Relaxed crystal structures

LiNpF6 (Fm-3m), relaxed in r2SCAN:
{"group": "Fm-3m", "cell": {"a": 8.164}, "sites": [["Li", "4a", 0, 0, 0], ["Np", "4b", 0.5, 0.5, 0.5], ["F", "24e", 0.2469, 0, 0]]}

NpF5 (I4/m), relaxed in r2SCAN:
{"group": "I4/m", "cell": {"a": 6.528, "c": 4.487}, "sites": [["Np", "2a", 0, 0, 0], ["F", "2b", 0, 0, 0.5], ["F", "8h", 0.2877, 0.108, 0]]}

K2NpF6 (P-62m), relaxed in r2SCAN:
{"group": "P-62m", "cell": {"a": 6.528, "c": 3.703}, "sites": [["Np", "1a", 0, 0, 0], ["K", "2d", "1/3", "2/3", 0.5], ["F", "3f", 0.6565, 0, 0], ["F", "3g", 0.2265, 0, 0.5]]}

Li3BeF5 (P-31m), relaxed in r2SCAN:
{"group": "P-31m", "cell": {"a": 4.9, "c": 8.889}, "sites": [["F", "1a", 0, 0, 0], ["F", "2c", "1/3", "2/3", 0], ["F", "6k", 0.2923, 0, 0.2565], ["F", "1b", 0, 0, 0.5], ["Li", "6k", 0.6496, 0, 0.131], ["Be", "2e", 0, 0, 0.3287]]}

Li3AsF6 (C2/m), relaxed in r2SCAN:
{"group": "C2/m", "cell": {"a": 5.632, "b": 5.591, "c": 14.723, "beta": 98.84}, "sites": [["Li", "2a", 0, 0, 0], ["Li", "2b", 0, 0.5, 0], ["Li", "8j", 0.3045, 0.249, 0.1354], ["As", "4i", 1.0057, 0, 0.3569], ["F", "4e", 0.25, 0.25, 0], ["F", "4i", 0.0576, 0, 0.142], ["F", "4i", 0.5544, 0, 0.1358], ["F", "8j", 0.8654, 0.2299, 0.2904], ["F", "4i", 0.7828, 0, 0.4292]]}

Li3AsF6 (P-1), relaxed in r2SCAN:
{"group": "P-1", "cell": {"a": 3.952, "b": 3.951, "c": 14.588, "alpha": 84.07, "beta": 92.11, "gamma": 89.22}, "sites": [["F", "1a", 0, 0, 0], ["F", "1e", 0.5, 0.5, 0], ["Li", "1d", 0.5, 0, 0], ["Li", "1c", 0, 0.5, 0], ["Li", "2i", 1.017, 0.9432, 0.1407], ["Li", "2i", 0.5214, 0.4519, 0.1325], ["F", "2i", 0.5184, 0.9479, 0.1398], ["F", "2i", 1.0213, 0.4451, 0.1399], ["F", "2i", 0.0357, 0.8865, 0.2867], ["As", "2i", 0.3162, 0.1405, 0.3461], ["F", "2i", 0.4637, 0.7964, 0.4198], ["F", "2i", 0.0061, 0.2569, 0.417]]}

Li3AsF6 (P-1), relaxed in r2SCAN:
{"group": "P-1", "cell": {"a": 3.951, "b": 4.895, "c": 12.907, "alpha": 92.6, "beta": 85.86, "gamma": 66.51}, "sites": [["Li", "2i", 0.34, 0.802, 0.0426], ["Li", "2i", 0.0202, 0.4132, 0.1001], ["Li", "2i", 0.681, 0.0699, 0.1656], ["As", "2i", 0.4197, 0.7352, 0.3435], ["F", "2i", 0.8382, 0.8073, 0.0385], ["F", "2i", 0.5134, 0.4225, 0.1013], ["F", "2i", 0.181, 0.0552, 0.1744], ["F", "2i", 0.7979, 0.7036, 0.2548], ["F", "2i", 0.5166, 0.3549, 0.3247], ["F", "2i", 0.697, 0.6844, 0.4465]]}

Li3AsF6 (P1), relaxed in r2SCAN:
{"group": "P1", "cell": {"a": 3.955, "b": 3.955, "c": 14.228, "alpha": 91.04, "beta": 83.12, "gamma": 89.29}, "sites": [["Li", "1a", 0.5, 0, 0], ["Li", "1a", 0.0017, 0.4982, 0.0004], ["Li", "1a", 0.9339, 0.0053, 0.1448], ["Li", "1a", 0.4453, 0.513, 0.1376], ["Li", "1a", 0.0611, 0.9893, 0.8595], ["Li", "1a", 0.563, 0.4887, 0.8588], ["As", "1a", 0.1324, 0.3047, 0.3463], ["As", "1a", 0.493, 0.8046, 0.6259], ["F", "1a", -0.0024, -0.0013, 0.0059], ["F", "1a", 0.4997, 0.5002, 0.0045], ["F", "1a", 0.4333, 0.0125, 0.1508], ["F", "1a", 0.9382, 0.5076, 0.1509], ["F", "1a", 0.5616, 0.9899, 0.8608], ["F", "1a", 0.0596, 0.4886, 0.8638], ["F", "1a", 0.8703, 0.0173, 0.2956], ["F", "1a", 0.2483, 0.0047, 0.4246], ["F", "1a", 0.7932, 0.4599, 0.4246], ["F", "1a", 0.6068, 0.4965, 0.7024], ["F", "1a", 0.1468, 0.9565, 0.7026], ["F", "1a", 0.2404, 0.5243, 0.5703]]}
